Relaxed surfaces of NaCu3Sb2 (R-3m)

Miller indices refer to the conventional cell with roughly a = 4.2 Å, c = 23.0 Å. A slab's termination, or an adsorbate's site, needn't be the most stable one. Unless it was free, the lattice is the bulk crystal's, which may come from another functional.

A (0001) slab (12 Cu, 4 Na and 8 Sb atoms), relaxed in r2SCAN with the first 14 atoms held:
24
Lattice="4.099 0 0 0 7.0997 0 0 0 31.5319" pbc="T T F"
Cu 2.05 1.183 11.588
Cu 0 4.733 11.588
Cu 0 2.367 12.349
Cu 2.05 5.916 12.349
Sb 0 0 13.496
Sb 2.05 3.55 13.496
Na 0 2.367 15.766
Na 2.05 5.916 15.766
Sb 2.05 1.183 18.036
Sb 0 4.733 18.036
Cu 0 2.367 19.183
Cu 2.05 5.916 19.183
Cu 0 0 19.944
Cu 2.05 3.55 19.944
Na 0 0.007 7.776
Sb 0 2.415 9.659
Sb 2.05 5.872 9.694
Cu 0 0.014 10.846
Cu 2.05 3.535 10.848
Cu 2.05 1.169 20.686
Cu 0 4.747 20.684
Sb 0 2.411 21.838
Sb 2.05 5.868 21.873
Na 2.05 1.176 23.756

A (0001) slab (12 Cu, 4 Na and 8 Sb atoms), relaxed in r2SCAN with the first 13 atoms held:
24
Lattice="4.099 0 0 0 7.0997 0 0 0 31.5319" pbc="T T F"
Na 0 0.007 6.526
Sb 0 2.415 8.409
Sb 2.05 5.872 8.444
Cu 0 0.014 9.596
Cu 2.05 3.535 9.598
Cu 2.05 1.183 10.338
Cu 0 4.733 10.338
Cu 0 2.367 11.099
Cu 2.05 5.916 11.099
Sb 0 0 12.246
Sb 2.05 3.55 12.246
Na 0 2.367 14.516
Na 2.05 5.916 14.516
Sb 2.05 1.176 16.752
Sb 0 4.743 16.797
Cu 0 2.22 18.004
Cu 2.05 6.029 18.032
Cu 2.05 3.573 18.177
Cu 0 7.043 19.294
Cu 2.05 1.281 19.402
Cu 0 4.599 19.394
Sb 0 2.379 20.676
Sb 2.05 5.791 20.654
Na 2.05 1.088 22.529

A (0001) slab with H added as an adsorbate (24 Cu, 1 H, 8 Na and 16 Sb atoms), relaxed in r2SCAN with the first 26 atoms held:
49
Lattice="4.099 7.0997 0 -4.099 7.0997 0 0 0 31.5319" pbc="T T F"
Na 0 0.007 6.526
Na 0 7.107 6.526
Sb 0 2.415 8.409
Sb -2.05 5.872 8.444
Sb 2.05 5.872 8.444
Sb 0 9.515 8.409
Cu 0 0.014 9.596
Cu 0 7.114 9.596
Cu -2.05 10.635 9.598
Cu 2.05 10.635 9.598
Cu 0 4.733 10.338
Cu -2.05 8.283 10.338
Cu 2.05 8.283 10.338
Cu 0 11.833 10.338
Cu 0 2.367 11.099
Cu -2.05 5.916 11.099
Cu 2.05 5.916 11.099
Cu 0 9.466 11.099
Sb 0 0 12.246
Sb -2.05 3.55 12.246
Sb 2.05 3.55 12.246
Sb 0 7.1 12.246
Na 0 2.367 14.516
Na -2.05 5.916 14.516
Na 2.05 5.916 14.516
Na 0 9.466 14.516
Sb 2.027 8.293 16.748
Sb 0.001 4.722 16.776
Sb -2.025 8.293 16.75
Sb 0 11.828 16.838
Cu 0.002 2.228 17.981
Cu -2.029 6.018 18.007
Cu 2.03 6.019 18.006
Cu 0.001 9.353 18.052
Cu -2.037 3.574 18.316
Cu 2.039 3.577 18.329
Cu 0.002 7.068 19.196
Cu 0.001 14.114 19.159
Cu -0.002 4.646 19.379
Cu -2.056 8.365 19.413
Cu 2.06 8.366 19.41
Cu 0.004 11.667 19.461
Sb 0.001 2.397 20.628
Sb -2.041 5.862 20.641
Sb 2.044 5.859 20.638
Sb 0.004 9.389 20.745
Na -2.394 8.085 23.013
Na 2.389 8.08 23.014
H -0.002 0.815 24.139

A (0001) slab with H added as an adsorbate (24 Cu, 1 H, 8 Na and 16 Sb atoms), relaxed in r2SCAN with the first 26 atoms held:
49
Lattice="4.099 7.0997 0 -4.099 7.0997 0 0 0 31.5319" pbc="T T F"
Na 0 0.007 6.526
Na 0 7.107 6.526
Sb 0 2.415 8.409
Sb -2.05 5.872 8.444
Sb 2.05 5.872 8.444
Sb 0 9.515 8.409
Cu 0 0.014 9.596
Cu 0 7.114 9.596
Cu -2.05 10.635 9.598
Cu 2.05 10.635 9.598
Cu 0 4.733 10.338
Cu -2.05 8.283 10.338
Cu 2.05 8.283 10.338
Cu 0 11.833 10.338
Cu 0 2.367 11.099
Cu -2.05 5.916 11.099
Cu 2.05 5.916 11.099
Cu 0 9.466 11.099
Sb 0 0 12.246
Sb -2.05 3.55 12.246
Sb 2.05 3.55 12.246
Sb 0 7.1 12.246
Na 0 2.367 14.516
Na -2.05 5.916 14.516
Na 2.05 5.916 14.516
Na 0 9.466 14.516
Sb -2.054 8.259 16.747
Sb 2.064 8.271 16.714
Sb 0.004 4.738 16.785
Sb -0.021 11.881 16.794
Cu 0.017 2.276 17.959
Cu -1.995 6.003 18.041
Cu 1.982 6.031 17.977
Cu -0.002 9.308 17.958
Cu 2.03 10.655 17.997
Cu -2.014 10.7 18.259
Cu -0.023 14.143 18.968
Cu 0.018 7.043 19.302
Cu -0.016 4.573 19.409
Cu -2.024 8.382 19.374
Cu 2.058 8.405 19.361
Cu 0.085 11.72 19.382
Sb 0.017 2.242 20.645
Sb 2.119 5.824 20.59
Sb 0.039 9.5 20.635
Sb -2.135 5.925 20.693
H -0.831 4.401 20.794
Na 2.024 8.155 22.52
Na -1.968 8.338 22.575

A (0001) slab with H added as an adsorbate (24 Cu, 1 H, 8 Na and 16 Sb atoms), relaxed in r2SCAN with the first 26 atoms held:
49
Lattice="4.099 7.0997 0 -4.099 7.0997 0 0 0 31.5319" pbc="T T F"
Na 0 0.007 6.526
Na 0 7.107 6.526
Sb 0 2.415 8.409
Sb -2.05 5.872 8.444
Sb 2.05 5.872 8.444
Sb 0 9.515 8.409
Cu 0 0.014 9.596
Cu 0 7.114 9.596
Cu -2.05 10.635 9.598
Cu 2.05 10.635 9.598
Cu 0 4.733 10.338
Cu -2.05 8.283 10.338
Cu 2.05 8.283 10.338
Cu 0 11.833 10.338
Cu 0 2.367 11.099
Cu -2.05 5.916 11.099
Cu 2.05 5.916 11.099
Cu 0 9.466 11.099
Sb 0 0 12.246
Sb -2.05 3.55 12.246
Sb 2.05 3.55 12.246
Sb 0 7.1 12.246
Na 0 2.367 14.516
Na -2.05 5.916 14.516
Na 2.05 5.916 14.516
Na 0 9.466 14.516
Sb 0 4.742 16.615
Sb -2.076 8.268 16.798
Sb 2.076 8.268 16.798
Sb 0 11.846 16.818
Cu 0 2.403 17.923
Cu 0 9.437 17.859
Cu -2.023 5.911 17.957
Cu 2.023 5.911 17.957
Cu -1.958 10.6 18.94
Cu 1.958 10.6 18.94
Cu 0 4.749 19.118
Cu 0 7.204 19.051
Cu -2.295 8.135 19.395
Cu 2.295 8.135 19.395
Cu 0 12.123 19.407
Sb 0 9.502 20.532
Sb 0 2.597 20.592
Sb -1.873 5.773 20.661
Sb 1.873 5.773 20.661
Cu 0 14.166 21.012
H 0 0.183 22.621
Na -2.088 8.317 22.574
Na 2.088 8.317 22.574

A (0001) slab with CO added as an adsorbate (1 C, 24 Cu, 8 Na, 1 O and 16 Sb atoms), relaxed in r2SCAN with the first 26 atoms held:
50
Lattice="4.099 7.0997 0 -4.099 7.0997 0 0 0 31.5319" pbc="T T F"
Na 0 0.007 6.526
Na 0 7.107 6.526
Sb 0 2.415 8.409
Sb -2.05 5.872 8.444
Sb 2.05 5.872 8.444
Sb 0 9.515 8.409
Cu 0 0.014 9.596
Cu 0 7.114 9.596
Cu -2.05 10.635 9.598
Cu 2.05 10.635 9.598
Cu 0 4.733 10.338
Cu -2.05 8.283 10.338
Cu 2.05 8.283 10.338
Cu 0 11.833 10.338
Cu 0 2.367 11.099
Cu -2.05 5.916 11.099
Cu 2.05 5.916 11.099
Cu 0 9.466 11.099
Sb 0 0 12.246
Sb -2.05 3.55 12.246
Sb 2.05 3.55 12.246
Sb 0 7.1 12.246
Na 0 2.367 14.516
Na -2.05 5.916 14.516
Na 2.05 5.916 14.516
Na 0 9.466 14.516
Sb -2.049 8.283 16.741
Sb 2.048 8.283 16.738
Sb 0.001 4.74 16.792
Sb -0.002 11.837 16.787
Cu 0 2.234 17.975
Cu -2.052 6.026 18.002
Cu 2.053 6.028 18.005
Cu -0.001 9.335 17.982
Cu -2.049 3.576 18.212
Cu 2.049 3.579 18.222
Cu 0 7.046 19.213
Cu 0.002 14.15 19.21
Cu -0.002 4.607 19.394
Cu -2.048 8.379 19.401
Cu 2.05 8.376 19.4
Cu 0.002 11.715 19.389
Sb -2.048 5.816 20.627
Sb 2.049 5.816 20.628
Sb 0.005 9.487 20.649
Sb -0.004 2.369 20.652
Na -2.005 8.206 22.539
Na 2.007 8.203 22.56
C -0.219 1.536 24.204
O 0.826 1.615 24.667

A (0001) slab (24 Cu, 8 Na and 16 Sb atoms), relaxed in r2SCAN with the first 26 atoms held:
48
Lattice="4.099 7.0997 0 -4.099 7.0997 0 0 0 31.5319" pbc="T T F"
Na 0 0.007 6.526
Na 0 7.107 6.526
Sb 0 2.415 8.409
Sb -2.05 5.872 8.444
Sb 2.05 5.872 8.444
Sb 0 9.515 8.409
Cu 0 0.014 9.596
Cu 0 7.114 9.596
Cu -2.05 10.635 9.598
Cu 2.05 10.635 9.598
Cu 0 4.733 10.338
Cu -2.05 8.283 10.338
Cu 2.05 8.283 10.338
Cu 0 11.833 10.338
Cu 0 2.367 11.099
Cu -2.05 5.916 11.099
Cu 2.05 5.916 11.099
Cu 0 9.466 11.099
Sb 0 0 12.246
Sb -2.05 3.55 12.246
Sb 2.05 3.55 12.246
Sb 0 7.1 12.246
Na 0 2.367 14.516
Na -2.05 5.916 14.516
Na 2.05 5.916 14.516
Na 0 9.466 14.516
Sb -2.05 8.282 16.74
Sb 2.05 8.282 16.74
Sb 0 4.741 16.786
Sb 0 11.84 16.787
Cu 0 2.234 17.974
Cu -2.05 6.026 18
Cu 2.05 6.026 18
Cu 0 9.333 17.974
Cu -2.049 3.578 18.207
Cu 2.049 3.578 18.209
Cu 0 7.046 19.214
Cu 0 14.147 19.214
Cu 0 4.607 19.386
Cu -2.049 8.379 19.391
Cu 2.049 8.378 19.39
Cu 0 11.707 19.387
Sb 0 2.379 20.649
Sb -2.049 5.807 20.624
Sb 2.049 5.808 20.624
Sb 0.001 9.478 20.65
Na -2.049 8.199 22.51
Na 2.049 8.199 22.511
